Relaxed structures from a DFT study of Sb on Sn's site next to a vacancy of Sn in SnO2 (P42/mnm)

They can include metastable forms, forms that only their symmetry keeps from distorting, and reference structures, such as a clean host or a free molecule. Many lattices were held, and may come from another functional. Learned potentials proposed many of the starting structures, and made any amorphous part.

A supercell with the defect (80 O, 1 Sb and 38 Sn atoms, charge -3), relaxed in r2SCAN:
119
Lattice="9.5191 -4.7596 -6.4013 -4.7596 -9.5191 6.4013 -9.5191 4.7596 -6.4013" pbc="T T T"
O 0.899 -0.902 -11.243
O 1.435 -3.285 -9.612
O -1.468 -1.451 -9.605
Sn 0 0 -9.583
O -3.289 1.446 -9.612
O -3.827 -5.657 -7.977
O -0.925 -3.825 -7.997
O 3.812 -3.84 -8.028
Sn -2.394 -2.376 -7.985
Sn 2.362 -2.371 -7.995
O -3.857 -0.919 -8.009
O 0.918 -0.923 -8.005
O -5.716 0.925 -8.007
O -3.319 -8.096 -6.374
O -1.469 -6.248 -6.428
O 3.294 -6.21 -6.399
Sn -0.007 -4.777 -6.408
Sn -4.754 -4.741 -6.393
Sn 4.726 -4.727 -6.4
O 1.503 -3.395 -6.43
O -3.308 -3.291 -6.37
O 6.151 -3.257 -6.378
O -6.222 -1.452 -6.402
O -1.478 -1.462 -6.425
Sn -4.778 0.026 -6.403
O -8.024 1.384 -6.379
O -3.383 1.516 -6.432
Sn 0 0 -6.284
O 0.978 -0.993 -4.924
O -5.658 -8.617 -4.842
O -0.907 -8.606 -4.802
O 3.854 -8.566 -4.796
Sn -7.134 -7.139 -4.811
Sn -2.365 -7.146 -4.803
Sn 2.38 -7.14 -4.799
Sn 7.125 -7.133 -4.803
O -3.843 -5.713 -4.809
O 0.905 -5.713 -4.795
O 5.666 -5.673 -4.802
O -0.939 -3.878 -4.819
O -5.698 -3.839 -4.795
O 3.802 -3.83 -4.791
Sn -7.139 -2.38 -4.797
Sn -2.332 -2.325 -4.763
Sn 2.335 -2.348 -4.804
O -8.581 -0.921 -4.794
O -3.867 -0.919 -4.821
O -5.698 0.921 -4.78
Sn -7.145 2.379 -4.811
O -1.47 -10.965 -3.21
Sn 0.02 -9.543 -3.2
Sn 4.767 -9.541 -3.198
O -3.291 -8.068 -3.203
O 1.463 -8.072 -3.201
O 6.212 -8.061 -3.196
O -6.194 -6.234 -3.21
O -1.452 -6.217 -3.196
O 3.297 -6.207 -3.201
Sn -9.549 -4.761 -3.199
Sn -4.753 -4.77 -3.202
Sn -0.007 -4.737 -3.198
Sn 4.74 -4.736 -3.2
O -8.068 -3.306 -3.2
O -3.339 -3.341 -3.206
O 1.474 -3.341 -3.185
O -6.21 -1.454 -3.2
O -1.491 -1.484 -3.193
O -10.939 -1.418 -3.206
Sn -9.526 0.01 -3.202
Sn -4.729 0.001 -3.199
O -3.331 1.491 -3.185
Sn 2.421 -11.93 -1.593
O 0.958 -10.444 -1.605
O -5.678 -8.596 -1.603
O -0.902 -8.601 -1.608
O 3.85 -8.57 -1.604
Sn -7.121 -7.149 -1.593
Sn -2.366 -7.143 -1.584
Sn 2.38 -7.139 -1.601
O -8.572 -5.68 -1.626
O -3.834 -5.694 -1.595
O 0.91 -5.709 -1.604
O -0.932 -3.862 -1.576
O -10.415 -3.843 -1.57
O -5.686 -3.827 -1.607
Sn -11.933 -2.425 -1.646
Sn -7.139 -2.38 -1.605
Sn -2.345 -2.334 -1.646
Sn 2.339 -2.35 -1.593
O -8.593 -0.933 -1.606
O -3.864 -0.917 -1.569
O 0.953 -0.967 -1.392
Sb 0 0 -0.078
O -1.376 -11.035 -0.031
O 3.265 -10.904 0.022
Sn 0.019 -9.546 -0.002
O -3.281 -8.058 -0.023
O 1.462 -8.068 -0.001
O -10.91 -6.263 0.023
O -1.451 -6.229 0.032
O -6.262 -6.124 -0.029
Sn -9.486 -4.793 0.001
Sn -0.005 -4.778 0.008
Sn -4.752 -4.742 -0.007
O -8.054 -3.309 0.002
O -3.29 -3.271 -0.027
O -1.441 -1.422 0.027
O -5.737 -8.526 1.476
O 0.939 -10.44 1.622
O -0.892 -8.6 1.58
Sn -7.094 -7.172 1.597
Sn -2.427 -7.194 1.638
O -8.561 -5.69 1.611
O -3.82 -5.641 1.582
O -0.916 -3.806 1.592
O -1.428 -11.011 3.217
O -3.268 -8.035 3.208
O -6.233 -6.178 3.217
O -5.712 -8.553 5.008
